Relaxed structures: amorphous Ge28As22Sb5Te45

A learned potential made each cell by melting and quenching, and DFT then relaxed it at 0 K.

A cell of the glass, with its volume free (As21Ge27Sb5Te44), relaxed in r2SCAN+rVV10:
97
Lattice="14.4093 0 0 0 14.4093 0 0 0 14.4093" pbc="T T T"
Te 8.285 1.694 0.124
Te 12.674 2.182 0.69
Te 1.391 8.899 0.701
Ge 0.798 1.157 0.791
Te 9.454 6.065 0.829
Te 6.198 7.159 1.114
Te 11.503 12.722 1.441
Te 4.001 0.116 1.572
Ge 2.714 2.533 1.78
As 0.922 11.82 2.028
Te 7.63 12.349 1.965
Ge 6.879 3.194 2.147
Te 12.192 8.846 2.054
Te 1.067 4.906 2.31
Sb 12.641 4.465 2.431
Ge 8.775 0.283 2.555
Ge 12.263 0.498 2.805
Ge 0.196 7.626 2.815
Te 9.349 4.114 2.948
Ge 13.138 11.162 2.923
Te 4.525 10.068 2.971
Te 7.752 8.252 3.175
Te 0.468 14.221 3.188
Ge 5.739 12.251 3.674
Te 4.567 5.595 3.794
Ge 2.247 10.854 3.94
Te 7.091 1.55 4.345
Sb 4.264 14.4 4.379
Te 2.432 2.494 4.64
As 10.279 10.69 4.653
As 10.552 14.124 4.849
Ge 6.349 7.035 5.012
Te 1.174 8.77 5.024
Te 11.865 6.983 5.169
Te 13.003 2.677 5.327
As 12.674 10.971 5.316
Ge 10.26 2.196 5.351
Sb 4.725 3.673 5.852
Te 2.603 12.467 5.891
As 10.055 8.701 6.077
Te 12.776 13.506 6.142
Te 6.977 11.888 6.3
Te 7.809 5.3 6.352
Ge 9.613 12.344 6.39
As 5.273 8.567 6.589
Ge 10.891 5.541 7.26
Ge 13.089 4.269 7.449
Te 0.855 5.714 7.614
Te 4.741 0.742 7.694
As 11.628 9.515 7.837
Te 9.471 1.962 7.905
Ge 2.717 3.887 7.863
Te 1.102 1.549 8.029
Sb 7.523 8.89 8.046
As 4.805 6.595 8.066
Ge 6.272 13.18 8.527
As 7.165 6.252 8.726
As 10.183 11.38 8.675
Ge 11.534 1.109 9.246
As 4.578 11.561 9.209
As 13.477 2.699 9.318
Te 10.904 7.408 9.275
Te 2.082 9.239 9.365
Te 0.053 12.111 9.425
Ge 11.954 12.977 9.541
Ge 4.353 8.158 9.91
Ge 4.721 1.636 10.146
As 6.13 9.855 10.146
Te 3.983 4.11 10.188
As 7.969 13.965 10.217
Ge 1.208 14.385 10.256
As 7.048 1.759 10.923
Te 10.451 4.417 11.324
Ge 4.591 12.551 11.448
As 3.302 0.229 11.602
Te 10.612 1.643 11.706
Te 7.998 7.498 11.797
As 14.021 0.85 11.932
Te 12.611 8.51 11.918
As 10.105 9.457 11.968
Ge 2.074 9.144 12.139
Te 11.097 12.565 12.058
As 6.949 12.898 12.242
Te 0.41 5.281 12.353
Te 4.151 7.271 12.378
Te 1.419 2.703 12.543
Sb 8.157 4.837 12.885
As 6.249 0.76 13.091
Te 3.491 11.173 13.299
As 0.713 13.679 13.479
Ge 6.701 9.135 13.643
Ge 13.126 12.198 13.783
Ge 13.419 9.646 14.179
Te 12.122 5.792 14.324
Ge 2.3 5.899 14.296
Te 4.177 3.843 14.382
Te 9.348 9.982 14.38

A cell of the glass, with its volume free (As23Ge29Sb5Te46), relaxed in r2SCAN+rVV10:
103
Lattice="14.6984 0 0 0 14.6984 0 0 0 14.6984" pbc="T T T"
As 9.621 2.319 0.204
As 11.359 11.018 0.217
Te 7.816 13.117 0.186
Ge 7.114 2.085 0.279
As 0.598 9.155 0.262
Te 7.002 9.382 0.332
Ge 9.925 14.629 0.285
Te 12.481 6.493 0.631
As 1.017 2.822 0.79
Ge 0.371 6.778 0.86
Te 3.312 1.537 0.977
Ge 9.028 10.946 1.074
Ge 8.569 6.775 1.687
Ge 14.235 12.767 1.824
Ge 13.411 0.491 1.851
Ge 4.481 3.629 2.257
Te 12.76 10.624 2.384
Ge 3.239 11.712 2.523
Te 11.003 14.296 2.593
Te 6.622 2.016 2.944
Te 10.161 4.824 2.94
Ge 0.815 3.874 3.03
As 1.245 6.299 3.077
Sb 5.327 13.338 3.096
Te 3.154 9.193 3.212
Te 6.354 6.305 3.409
As 9.272 10.974 3.526
Te 9.931 8.409 3.557
As 1.19 12.515 3.608
Te 13.339 2.756 3.897
Ge 1.745 0.318 4.093
Te 6.587 10.883 4.176
Ge 0.67 9.954 4.333
Te 2.884 3.292 4.538
Sb 8.058 4.073 4.533
Te 14.086 7.056 4.774
Te 4.05 14.325 5.39
Te 8.259 14.274 5.472
Sb 7.414 7.975 5.565
Te 12.879 13.456 5.555
Sb 12.315 4.694 5.814
Te 3.577 5.965 5.758
Ge 3.957 10.468 6.014
Ge 0.272 0.332 6.33
Te 11.622 10.081 6.415
Te 10.283 2.589 6.53
Ge 10.64 14.696 6.477
Ge 7.44 12.012 6.558
Te 5.511 3.064 7.021
Ge 1.174 7.039 6.995
Te 1.421 9.923 6.956
Te 4.908 8.206 7.14
Te 8.421 5.921 7.27
As 14.356 4.002 7.432
Ge 11.822 7.545 7.352
As 8.443 10.011 7.845
As 13.595 1.724 7.915
Te 5.233 12.178 8.016
As 5.997 0.817 8.311
Sb 12.762 11.812 8.306
Te 1.316 13.646 8.37
As 2.43 2.138 8.491
As 5.326 4.899 8.875
Te 10.573 13.655 9.015
Te 9.765 7.674 9.092
Te 13.771 7.541 9.253
As 6.374 10.084 9.426
Ge 13.409 4.93 9.509
As 7.834 1.757 9.587
As 0.533 1.155 9.727
Te 2.797 4.483 9.699
Ge 9.379 11.313 9.747
Ge 4.137 1.079 9.933
Te 10.9 4.484 10.047
Te 11.526 10.124 10.51
Ge 6.364 3.436 10.597
Te 6.64 7.475 11.036
As 11.385 2.099 11.211
Te 2.876 9.333 11.183
Te 4.107 13.532 11.246
As 7.492 11.388 11.314
As 7.878 0.297 11.563
Te 14.673 3.869 11.577
Ge 4.093 6.949 11.769
As 4.558 2.478 11.916
Te 8.141 4.572 12.238
Te 14.41 11.428 12.244
Ge 9.261 2.121 12.521
Ge 7.92 9.201 12.542
As 5.716 0.463 12.849
Te 10.011 7.612 12.839
As 14.068 8.881 12.834
Te 11.436 13.953 12.946
Te 0.842 0.1 12.989
As 12.585 3.155 13.086
Ge 2.736 9.375 13.745
Ge 13.245 0.88 14.016
Ge 11.942 8.777 14.094
Ge 0.765 12.551 14.331
Te 4.396 7.541 14.43
Te 2.132 5.045 14.534
Te 6.555 4.712 14.627
Te 3.41 11.893 14.564

A cell of the glass, with its volume free (As21Ge27Sb5Te44), relaxed in r2SCAN+rVV10:
97
Lattice="14.5695 0 0 0 14.5695 0 0 0 14.5695" pbc="T T T"
Te 14.498 7.139 0.324
Te 7.608 7.194 0.303
Te 9.599 14.318 0.419
Ge 10.971 1.929 0.621
As 7.624 3.426 1.106
As 11.174 5.555 1.069
Sb 0.352 1.049 1.176
Ge 2.192 8.112 1.158
As 4.898 10.266 1.364
Te 5.478 14.296 1.507
Ge 7.737 0.989 1.793
Te 8.626 11.115 1.831
Te 0.762 3.744 1.857
Te 3.769 6.188 1.923
Ge 5.694 7.998 1.923
Te 12.901 11.031 1.921
Ge 0.95 11.348 2.34
Ge 12.832 4.237 2.451
As 9.632 6.067 2.921
As 11.456 2.295 3.003
As 10.452 8.376 2.996
Te 13.225 0.446 3.319
Ge 13.072 8.469 3.367
Te 1.879 9.224 3.489
Te 1.792 13.334 3.712
Sb 6.849 11.093 4.002
Te 8.534 0.519 4.261
Te 6.519 8.276 4.379
Te 13.354 5.698 4.644
Te 6.646 4.696 4.686
Ge 10.718 5.4 5.047
Ge 10.311 8.878 5.37
Te 4.748 1.109 5.575
Ge 7.087 2.238 5.583
Te 9.028 11.176 5.776
Te 12.829 9.429 5.922
Te 2.176 4.506 5.962
Sb 1.383 11.529 6.034
Ge 14.192 3.243 6.091
Te 10.806 3.101 6.29
As 14.102 13.526 6.457
As 9.465 6.861 6.581
Te 2.873 8.356 6.715
Te 4.119 12.05 6.747
Ge 4.13 3.112 7.091
As 5.909 4.866 7.206
Te 1.131 0.753 7.399
As 7.704 3.294 7.797
Te 6.872 8.934 8.028
Ge 2.301 6.206 8.069
As 11.289 6.765 8.21
Te 7.588 14.065 8.159
Ge 4.312 9.895 8.382
As 13.794 3.977 8.471
As 14.425 6.333 8.537
Te 11.179 11.551 8.473
As 11.33 4.288 8.639
Ge 13.563 12.645 8.656
Te 1.112 11.172 9.133
Sb 2.658 13.698 9.337
Ge 6.675 1.712 9.416
Te 4.099 2.156 9.608
Ge 9.669 13.492 9.621
Ge 5.953 7.39 9.968
As 9.79 7.675 9.981
Ge 3.9 5.728 10.107
Te 11.216 0.958 10.289
Sb 6.048 11.22 10.397
Te 13.299 8.993 10.531
Te 8.014 5.884 10.696
Ge 13.313 13.974 10.686
Ge 0.412 5.935 10.886
Ge 10.876 10.526 11.162
Te 1.446 3.569 11.306
Te 2.34 7.584 11.498
Ge 11.537 7.425 11.7
Te 8.659 12.324 11.736
Te 1.074 14.487 11.656
Te 7.689 1.775 11.849
As 5.55 9.013 11.852
Te 12.739 5.192 12.128
Te 4.48 12.949 12.077
As 14.409 10.584 12.481
Te 12.412 12.363 12.617
Te 5.191 5.357 12.767
As 7.646 9.123 13.109
As 2.755 4.462 13.432
Ge 6.167 3.08 13.631
Te 13.075 1.649 13.714
Ge 6.6 13.408 13.711
Te 10.837 8.903 13.785
As 3.322 9.688 14.134
Te 3.813 2.151 14.329
As 9.727 3.879 14.388
Ge 13.331 9.418 14.408
Ge 6.782 10.989 14.541
Te 1.838 11.863 14.506

A cell of the glass, with its volume free (As23Ge29Sb5Te46), relaxed in r2SCAN+rVV10:
103
Lattice="14.8066 0 0 0 14.8066 0 0 0 14.8066" pbc="T T T"
Te 1.239 4.959 0.11
As 9.659 11.345 0.059
As 8.737 3.71 0.748
Ge 12.512 14.18 0.653
Te 3.575 12.317 0.782
Te 2.058 1.195 0.884
Te 12.243 5.244 1.101
Te 4.618 8.322 1.055
Ge 14.553 2.441 1.408
Ge 2.57 10.017 1.437
Ge 1.328 13.496 1.528
Te 7.614 10.863 1.655
Ge 11.211 12.364 1.75
Ge 4.259 2.38 1.99
Te 7.063 5.308 1.976
Te 8.621 0.51 2.449
Te 13.102 10.69 2.457
Te 13.215 0.648 2.8
Te 14.013 6.165 3.033
Ge 0.324 3.819 3.398
Te 2.926 4.245 3.528
Te 4.388 0.228 3.65
Te 10.128 8.239 3.597
Ge 9.956 13.437 3.67
As 1.81 10.078 3.828
Sb 0.22 12.289 3.765
Te 10.483 4.14 4.343
Ge 6.864 0.675 4.351
Ge 7.97 4.736 4.364
Te 3.865 11.358 4.84
As 8.302 12.044 4.797
As 6.431 2.974 5.102
Te 4.744 7.222 5.05
As 13.919 2.759 5.25
As 13.68 8.508 5.476
Sb 8.142 8.985 5.507
Te 11.357 14.62 5.565
Ge 3.692 2.615 5.662
Ge 11.357 7.714 5.83
Ge 7.174 6.532 5.904
As 7.217 13.795 6.102
Te 1.083 1.308 6.196
Ge 10.519 11.284 6.341
Ge 4.371 9.378 6.511
Ge 13.552 4.779 6.65
As 11.099 5.346 6.575
As 0.157 6.878 6.804
Te 13.709 10.671 7.008
Ge 9.286 14.59 7.136
Te 2.992 4.813 7.236
As 9.956 8.979 7.42
Ge 6.916 2.907 7.507
Te 2.315 9.107 8.081
Te 6.346 9.627 8.241
Te 4.924 1.366 8.347
Te 9.319 2.125 8.264
Te 7.074 5.395 8.276
Te 2.485 13.56 8.523
Te 13.44 13.968 8.51
Te 9.556 12.435 8.629
Ge 1.014 2.042 8.759
Te 13.631 3.479 8.984
Te 13.557 7.124 9.061
Ge 6.423 12.249 9.159
As 3.166 3.274 9.34
Sb 3.801 7.042 9.353
Ge 13.427 9.725 9.479
As 0.674 14.699 10.006
Sb 10.109 5.646 10.226
Sb 11.407 14.451 10.384
As 7.126 0.429 10.726
Te 1.592 5.8 10.714
As 11.255 10.053 10.689
Te 3.877 12.506 10.831
Te 0.622 10.489 10.961
Te 8.192 7.536 11.166
As 5.866 4.387 11.419
Te 7.636 11.42 11.539
Te 4.526 8.841 11.613
Ge 7.538 2.615 11.872
Te 13.065 1.371 11.971
As 9.786 3.643 12.007
Te 12.27 6.261 12.024
Ge 5.06 14.651 11.98
Te 11.788 12.191 12.112
Te 3.148 1.636 12.211
As 8.173 13.862 12.625
Ge 12.248 8.818 12.656
As 6.906 6.075 12.911
Ge 2.822 5.366 12.959
As 5.453 11.427 13.125
As 4.529 3.629 13.344
Ge 14.135 10.464 13.295
Ge 3.3 7.73 13.588
As 9.127 5.267 13.701
Te 11.217 1.139 13.969
As 6.108 13.703 14.026
Ge 13.719 3.786 14.197
Te 14.673 13.452 14.162
Te 7.21 1.862 14.366
Ge 6.674 9.483 14.39
Te 0.938 8.607 14.665
Te 10.512 8.867 14.669

A cell of the glass, with its volume free (As21Ge27Sb5Te44), relaxed in r2SCAN+rVV10:
97
Lattice="14.3567 0 0 0 14.3567 0 0 0 14.3567" pbc="T T T"
As 4.264 0.169 0.055
Ge 3.647 4.737 0.24
As 11.716 4.667 0.164
Ge 9.58 1.024 0.38
Ge 12.808 10.996 0.444
Te 7.662 3.01 0.903
Te 5.333 6.598 0.977
Te 0.867 10.034 0.992
Ge 9.453 11.451 1.023
As 7.403 10.035 1.051
Ge 11.105 7.756 1.292
Te 13.047 13.543 1.326
Ge 13.819 5.288 1.411
Te 11.343 2.672 1.852
As 1.231 1.763 2.095
As 11.244 10.178 2.099
Ge 3.208 3.288 2.204
Te 4.04 10.634 2.484
Te 9.054 13.585 2.484
Ge 4.585 14.01 2.495
As 6.281 12.129 2.697
Ge 0.634 12.046 2.824
Te 8.765 6.393 3.006
Te 13.2 7.234 3.001
As 14.307 3.636 3.137
Ge 8.022 8.914 3.201
Te 5.296 2.134 3.431
Te 2.143 5.123 3.742
Ge 2.85 12.747 3.872
Te 9.237 2.762 4.388
Te 1.433 1.021 4.697
Te 13.6 10.968 4.737
As 6.124 9.175 4.769
Te 5.375 5.644 4.857
As 9.748 9.359 4.953
As 6.431 11.604 5.164
Te 12.04 0.45 5.283
As 7.945 6.03 5.519
Ge 3.684 2.061 5.604
As 8.897 11.54 5.702
As 11.37 3.649 5.788
Te 2.62 8.547 5.759
Te 7.855 1.039 6.166
Ge 9.902 13.801 6.337
Te 11.088 6.255 6.405
As 7.878 8.385 6.372
Te 3.021 11.216 6.448
As 0.612 6.357 6.532
Sb 13.888 13.084 6.666
Ge 4.277 4.239 6.806
Te 0.011 3.707 6.902
Te 4.319 14.292 6.915
Ge 2.595 5.755 7.9
As 10.538 2.879 8.028
As 3.789 7.934 8.032
Ge 8.687 11.39 8.236
Te 13.895 7.941 8.322
Te 12.136 11.61 8.347
Sb 9.393 5.267 8.469
Te 5.905 3.492 8.655
As 1.667 11.41 8.742
As 10.213 13.334 8.73
Sb 2.123 2.15 8.814
Ge 12.795 3.355 8.961
Te 6.154 11.617 8.982
Ge 5.889 0.705 9.065
Ge 1.843 8.975 9.17
Te 13.964 1.05 9.547
Te 9.541 9.33 9.721
Ge 3.679 12.165 10.149
Te 1.983 4.688 10.225
As 13.178 5.079 10.726
Te 3.633 0.455 10.763
Te 10.665 6.077 10.878
Te 5.581 7.795 11.076
Te 8.76 3.163 11.22
Sb 7.388 10.094 11.421
Te 1.558 8.503 11.685
Te 7.508 0.71 11.874
Te 0.313 12.544 11.909
Te 11.495 1.25 12.18
Sb 12.177 10.435 12.234
Te 4.634 3.733 12.384
As 3.607 11.176 12.489
Ge 12.861 3.481 12.649
Te 9.843 12.13 12.841
Ge 6.801 6.365 13.134
Ge 3.882 8.721 13.064
Ge 13.647 0.166 13.255
Te 12.573 7.787 13.305
Te 0.803 2.325 13.363
Ge 8.864 4.737 13.393
Te 5.701 12.544 13.425
Ge 5.961 1.85 13.646
Te 8.631 8.371 13.643
Te 1.316 5.888 13.976
Ge 1.975 12.26 14.083

A cell of the glass, with its volume free (As23Ge29Sb5Te46), relaxed in r2SCAN+rVV10:
103
Lattice="14.6982 0 0 0 14.6982 0 0 0 14.6982" pbc="T T T"
Te 13.422 14.328 0.354
As 9.677 13.166 0.572
Te 5.222 7.732 1.423
Ge 12.667 10.4 1.394
Ge 7.882 7.529 1.456
As 13.451 4.224 1.604
As 11.268 5.627 1.551
As 10.395 9.361 1.623
As 5.96 13.98 1.663
Ge 5.45 10.445 1.824
Ge 7.135 1.435 1.88
Te 1.558 2.491 2.014
Sb 1.754 9.42 2.137
As 11.188 0.694 2.247
Ge 9.32 11.462 2.331
As 5.738 3.461 2.499
Te 8.397 5.093 2.68
Te 1.132 6.711 2.689
Ge 12.518 2.558 3.213
As 12.28 7.2 3.181
As 14.407 10.787 3.229
Te 2.084 13.137 3.267
Ge 3.806 2.18 3.388
Te 8.934 0.975 3.703
As 10.152 8.321 3.848
Te 7.327 10.806 3.792
Sb 4.535 14.353 4.038
Sb 4.06 5.953 4.082
Te 11.101 12.407 4.066
Te 3.321 9.913 4.497
Te 14.386 1.256 4.587
As 10.969 3.771 4.698
As 13.755 9.033 4.878
Ge 12.372 5.712 5.122
Ge 11.475 9.992 5.121
Ge 8.663 5.338 5.413
Te 6.449 7.007 5.537
Te 3.478 3.571 5.599
Te 0.106 5.029 5.596
Te 2.795 7.638 6.002
Sb 1.579 12.649 6.152
Te 7.691 2.928 6.348
Te 13.56 13.469 6.508
Te 2.807 0.419 6.677
Ge 13.88 2.808 6.681
Ge 10.222 13.187 6.733
Te 11.281 2.619 6.993
Te 11.36 6.964 7.145
Te 7.575 13.058 7.218
Te 0.133 9.506 7.289
Te 10.748 10.574 7.591
Ge 5.751 7.021 8.085
Ge 13.875 6.962 8.228
Ge 13.227 11.425 8.21
Te 5.19 9.575 8.529
Ge 4.035 13.59 8.631
Ge 7.096 3.966 8.653
As 4.678 4.8 8.839
Te 0.508 2.362 8.869
Te 8.144 6.493 9.196
Te 11 14.54 9.253
Te 4.941 1.324 9.443
Te 1.912 6.294 9.464
Te 1.487 13.462 9.591
Ge 8.5 13.685 9.555
Ge 2.589 9.098 9.787
As 13.208 3.295 10.341
Te 8.451 2.865 10.644
As 13.571 7.595 10.678
Te 10.957 7.839 10.719
Ge 7.054 0.666 10.754
Te 13.256 11.193 10.775
Ge 1.254 11.225 10.972
Te 8.88 11.518 11.092
Ge 6.129 9.81 11.274
Te 5.187 4.885 11.42
Te 4.823 12.343 11.421
As 14.068 5.319 11.55
Ge 6.808 7.125 11.573
Ge 2.855 6.214 11.951
Te 10.895 0.31 12.109
Te 3.639 8.768 12.283
As 13.504 14.52 12.411
Ge 14.048 2.229 12.461
Te 1.982 2.399 12.478
As 11.854 5.118 12.645
Ge 6.373 14.081 12.815
As 10.254 8.301 13.245
Ge 8.113 12.397 13.478
Te 8.517 6.29 13.584
Te 1.069 11.995 13.617
Te 13.941 9.197 14.066
Sb 3.873 11.843 14.119
Ge 12.599 3.334 14.186
Te 7.016 10.163 14.242
Te 8.264 2.23 14.334
As 12.118 6.997 14.255
Te 1.692 6.204 14.496
As 11.872 12.229 14.517
As 4.527 14.511 14.452
Te 5.197 3.676 14.628
As 10.85 1.566 14.655
Ge 2.551 3.72 14.671
